Relaxed structures from a DFT study of interstitial O in amorphous Ga-Zn oxide (Ga:Zn = 5:1)

They can include metastable forms and reference structures, such as a clean host or a free molecule. Learned potentials proposed many of the starting structures, and made any amorphous part.

A periodic cell (Ga60O103Zn12, charge -2), relaxed in r2SCAN:
175
Lattice="12.8936 0 0 0 12.8936 0 0 0 12.8936" pbc="T T T"
O 9.314 1.059 0.036
O 5.974 0.185 0.085
O 11.923 2.55 0.129
O 2.076 2.894 0.144
O 0.5 4.985 0.213
O 3.755 11.704 0.249
O 1.023 0.015 0.333
Ga 7.492 1.218 0.254
O 3.55 5.535 0.289
Zn 7.219 7.557 0.338
O 0.173 7.515 0.455
Ga 5.341 5.078 0.559
Ga 12.218 9.31 0.581
O 3.387 8.714 0.694
Zn 10.03 12.29 0.815
O 11.466 11.031 0.853
Ga 2.182 4.537 0.951
O 7.878 9.322 1.164
Zn 2.22 1.299 1.309
O 11.074 5.76 1.278
O 10.652 8.315 1.252
O 8.587 4.014 1.368
O 5.978 6.635 1.387
O 0.808 10.1 1.471
Ga 4.857 12.496 1.487
Ga 0.055 11.877 1.586
O 5.561 3.746 1.7
Ga 12.144 2.189 1.92
Ga 12.814 6.269 1.851
O 11.39 0.517 2.05
O 7.373 1.474 2.086
Ga 2.366 9.311 2.058
O 3.785 0.874 2.278
Ga 7.176 3.313 2.345
Ga 10.015 4.663 2.301
O 8.81 11.894 2.304
O 1.45 5.238 2.509
O 0.964 2.106 2.677
Ga 8.362 10.166 2.761
O 11.345 3.529 2.905
Ga 10.396 7.577 3.01
Ga 5.691 6.826 3.142
O 1.812 7.894 3.102
O 5.496 11.925 3.08
Ga 8.226 0.388 3.344
O 3.201 10.352 3.287
O 0.343 12.307 3.387
O 9.457 5.998 3.479
O 12.165 7.141 3.475
Ga 2.507 6.282 3.598
O 4.219 5.812 3.74
O 9.562 9.048 3.714
O 5.796 8.49 3.845
Ga 11.374 0.16 3.896
Ga 4.311 0.254 4.061
O 9.725 1.228 4.124
O 7.564 3.441 4.12
Zn 4.968 10.251 4.084
Ga 1.206 1.141 4.28
Zn 1.772 11.13 4.272
O 7.712 10.599 4.453
O 6.56 6.094 4.603
Ga 0.556 7.973 4.618
Zn 11.989 3.302 4.707
O 0.376 9.815 4.66
O 2.562 12.861 4.711
O 7.186 0.492 4.831
O 4.744 1.968 4.77
Zn 8.304 5.212 4.907
O 12.349 1.372 5.003
O 10.901 11.811 5.143
Ga 6.522 2.301 5.207
O 1.667 6.517 5.198
Ga 4.942 5.392 5.522
Ga 8.974 9.529 5.52
Ga 6.369 8.014 5.609
O 4.899 12.131 5.622
Ga 9.437 2.136 5.706
O 10.289 3.764 5.733
Ga 11.967 10.46 5.749
O 1.899 2.25 5.803
Ga 6.888 11.727 5.862
O 12.793 4.42 6.048
O 3.267 4.551 6.122
O 8.144 7.938 6.133
O 5.886 9.806 6.109
Ga 3.752 2.743 6.18
O 5.646 3.82 6.313
O 10.724 9.201 6.284
Ga 1.544 5.157 6.42
O 7.809 2.496 6.545
O 5.066 6.957 6.534
O 0.325 8.089 6.626
O 3.031 9.754 6.602
Zn 11.365 0.065 6.848
O 8.484 10.814 6.833
O 8.126 5.277 6.868
Ga 11.23 4.741 7.001
O 10.636 6.483 7.08
Ga 3.986 12.674 7.136
O 9.813 1.092 7.207
O 12.471 11.362 7.296
Ga 1.389 1.496 7.402
Ga 1.879 8.667 7.443
O 6.82 12.876 7.432
Ga 11.573 8.031 7.456
Ga 4.649 9.839 7.452
O 4.086 1.578 7.606
O 2.14 12.671 7.619
Ga 6.947 4.133 7.683
Ga 8.827 6.785 7.656
Ga 8.127 1.226 8.006
O 12.548 1.204 8.01
O 1.127 5.33 8.198
O 2.82 7.295 8.191
Ga 4.688 6.886 8.397
O 4.686 11.461 8.368
Ga 8.617 10.083 8.478
Ga 0.983 11.51 8.451
O 1.871 2.698 8.717
O 5.952 5.425 8.744
O 5.348 8.599 8.699
O 11.516 4.27 8.794
O 8.88 8.302 8.765
O 7.353 2.788 8.944
O 1.417 9.783 8.909
Ga 6.385 12.138 9.077
Ga 0.471 3.846 9.213
O 11.903 8.311 9.188
O 9.002 5.839 9.452
Ga 2.089 6.191 9.546
O 7.146 10.516 9.494
O 8.18 0.242 9.631
Zn 3.468 1.856 9.582
O 10.074 10.769 9.556
Ga 12.393 0.929 9.818
O 3.843 6.018 10.093
O 0.567 12.341 10.118
O 5.623 0.553 10.153
Ga 10.446 4.995 10.164
O 4.78 3.094 10.348
Ga 10.976 9.317 10.345
Ga 6.416 2.198 10.41
Ga 5.211 4.849 10.356
Ga 5.84 9.335 10.376
Ga 9.472 12.264 10.54
O 12.803 2.561 10.559
Zn 8.5 7.343 10.558
Ga 1.082 9.25 10.648
O 10.808 0.691 10.716
O 1.042 4.899 10.691
O 1.524 7.447 10.904
O 3.113 0.491 11.029
O 5.176 10.869 11.203
O 9.813 3.707 11.319
O 11.34 6.223 11.342
O 4.4 8.493 11.251
O 7.209 8.605 11.485
O 12.393 9.557 11.542
O 2.164 10.472 11.489
O 9.831 8.604 11.615
Ga 4.739 12.613 11.597
Ga 1.764 12.278 11.655
O 6.217 5.231 11.843
Ga 0.244 6.348 11.806
Ga 10.436 2.115 11.95
O 7.221 2.607 11.986
Ga 0.502 3.325 12.123
O 8.931 11.462 12.102
Zn 3.475 7.207 12.228
Zn 8.156 4.409 12.299
Ga 8.493 9.745 12.349
Ga 3.82 9.988 12.275
O 8.644 6.38 12.506
Ga 10.364 6.965 12.835

A periodic cell (Ga60O103Zn12, charge -2), relaxed in HSE06:
175
Lattice="12.8936 0 0 0 12.8936 0 0 0 12.8936" pbc="T T T"
O 9.31 1.052 0.018
O 5.982 0.187 0.088
O 11.917 2.532 0.135
O 2.069 2.902 0.144
Ga 7.495 1.224 0.249
O 0.496 4.979 0.188
O 3.775 11.702 0.247
O 1.04 0.003 0.338
O 3.553 5.538 0.286
Zn 7.225 7.565 0.345
O 0.17 7.512 0.443
Ga 5.343 5.089 0.562
Ga 12.213 9.315 0.572
O 3.371 8.728 0.695
O 11.472 11.037 0.839
Zn 10.025 12.288 0.822
Ga 2.174 4.552 0.928
O 7.895 9.328 1.166
Zn 2.222 1.309 1.313
O 11.083 5.764 1.28
O 10.664 8.309 1.25
O 8.591 4.025 1.373
O 5.974 6.645 1.393
O 0.795 10.094 1.473
Ga 4.859 12.508 1.485
Ga 0.056 11.874 1.58
O 5.577 3.76 1.698
Ga 12.812 6.293 1.85
Ga 12.134 2.184 1.928
O 11.38 0.518 2.063
O 7.396 1.483 2.078
Ga 2.351 9.309 2.059
O 3.795 0.884 2.273
Ga 7.183 3.316 2.344
Ga 10.021 4.671 2.299
O 8.812 11.896 2.318
O 1.445 5.258 2.481
O 0.956 2.104 2.674
Ga 8.367 10.171 2.767
O 11.333 3.524 2.902
Ga 10.397 7.583 3.01
Ga 5.674 6.831 3.144
O 1.803 7.894 3.104
O 5.474 11.922 3.076
Ga 8.235 0.4 3.346
O 3.181 10.34 3.288
O 0.336 12.308 3.374
O 9.465 6.002 3.476
O 12.164 7.157 3.472
Ga 2.492 6.281 3.595
O 4.204 5.825 3.741
O 9.559 9.047 3.713
Ga 11.382 0.163 3.903
O 5.772 8.484 3.861
Ga 4.31 0.255 4.059
O 9.725 1.223 4.144
O 7.555 3.442 4.117
Zn 4.952 10.248 4.074
Ga 1.207 1.152 4.277
Zn 1.759 11.139 4.26
O 7.704 10.583 4.454
O 6.541 6.092 4.596
Ga 0.555 7.979 4.621
Zn 11.981 3.307 4.708
O 0.374 9.817 4.681
O 2.557 12.871 4.688
O 7.178 0.485 4.818
O 4.747 1.963 4.775
Zn 8.284 5.224 4.9
O 12.357 1.382 4.986
Ga 6.524 2.297 5.201
O 1.652 6.512 5.189
O 10.924 11.822 5.156
Ga 4.937 5.391 5.519
Ga 8.963 9.511 5.521
Ga 6.354 8.018 5.617
O 4.892 12.131 5.622
Ga 9.438 2.135 5.72
O 1.898 2.242 5.811
O 10.301 3.75 5.755
Ga 11.962 10.457 5.764
Ga 6.882 11.719 5.856
O 12.793 4.432 6.041
O 3.264 4.541 6.095
O 8.131 7.926 6.124
O 5.885 9.806 6.124
Ga 3.75 2.736 6.172
O 5.642 3.82 6.311
O 10.723 9.193 6.276
Ga 1.547 5.152 6.409
O 7.804 2.484 6.538
O 5.067 6.947 6.541
O 0.329 8.088 6.63
O 3.035 9.751 6.629
O 8.482 10.793 6.831
Zn 11.351 0.05 6.869
O 8.123 5.273 6.868
Ga 11.24 4.742 7.004
O 10.636 6.478 7.084
Ga 3.98 12.668 7.134
O 9.809 1.095 7.218
O 12.456 11.345 7.319
Ga 1.396 1.484 7.407
Ga 11.572 8.027 7.448
O 6.831 12.862 7.428
Ga 1.874 8.672 7.457
Ga 4.652 9.84 7.466
O 4.064 1.571 7.598
O 2.132 12.656 7.608
Ga 6.939 4.133 7.679
Ga 8.828 6.774 7.659
Ga 8.123 1.22 8.003
O 12.557 1.182 8.015
O 1.163 5.308 8.189
O 2.817 7.302 8.198
Ga 4.687 6.887 8.402
O 4.69 11.469 8.364
Ga 8.609 10.075 8.478
Ga 0.973 11.514 8.458
O 1.857 2.673 8.736
O 5.955 5.423 8.745
O 5.333 8.6 8.715
O 11.535 4.281 8.795
O 8.849 8.292 8.756
O 7.349 2.782 8.931
O 1.398 9.786 8.917
Ga 6.386 12.138 9.072
Ga 0.484 3.853 9.219
O 11.877 8.306 9.179
O 9.018 5.839 9.452
Ga 2.095 6.193 9.545
O 7.14 10.516 9.486
O 8.186 0.236 9.623
Zn 3.471 1.865 9.59
O 10.063 10.76 9.559
Ga 12.403 0.94 9.823
O 3.852 6.019 10.076
O 0.584 12.358 10.124
O 5.641 0.551 10.159
Ga 10.454 4.991 10.162
O 4.794 3.099 10.338
Ga 10.98 9.32 10.342
Ga 6.422 2.199 10.402
Ga 5.216 4.854 10.356
Ga 5.847 9.336 10.384
Ga 9.475 12.263 10.536
O 12.8 2.574 10.567
Zn 8.515 7.347 10.559
O 10.813 0.69 10.709
O 1.051 4.923 10.674
Ga 1.092 9.254 10.657
O 1.527 7.453 10.905
O 3.13 0.49 11.039
O 5.17 10.871 11.193
O 9.825 3.703 11.317
O 11.341 6.219 11.343
O 4.431 8.492 11.286
O 7.222 8.616 11.489
O 12.398 9.558 11.534
O 2.173 10.476 11.49
O 9.842 8.606 11.614
Ga 4.753 12.611 11.598
Ga 1.78 12.281 11.657
O 6.214 5.223 11.847
Ga 0.243 6.347 11.794
Ga 10.436 2.107 11.944
O 7.227 2.602 11.976
Ga 0.488 3.312 12.14
O 8.946 11.454 12.095
Zn 3.463 7.224 12.245
Zn 8.164 4.409 12.301
Ga 3.827 9.992 12.276
Ga 8.506 9.743 12.351
O 8.65 6.388 12.509
Ga 10.372 6.961 12.834
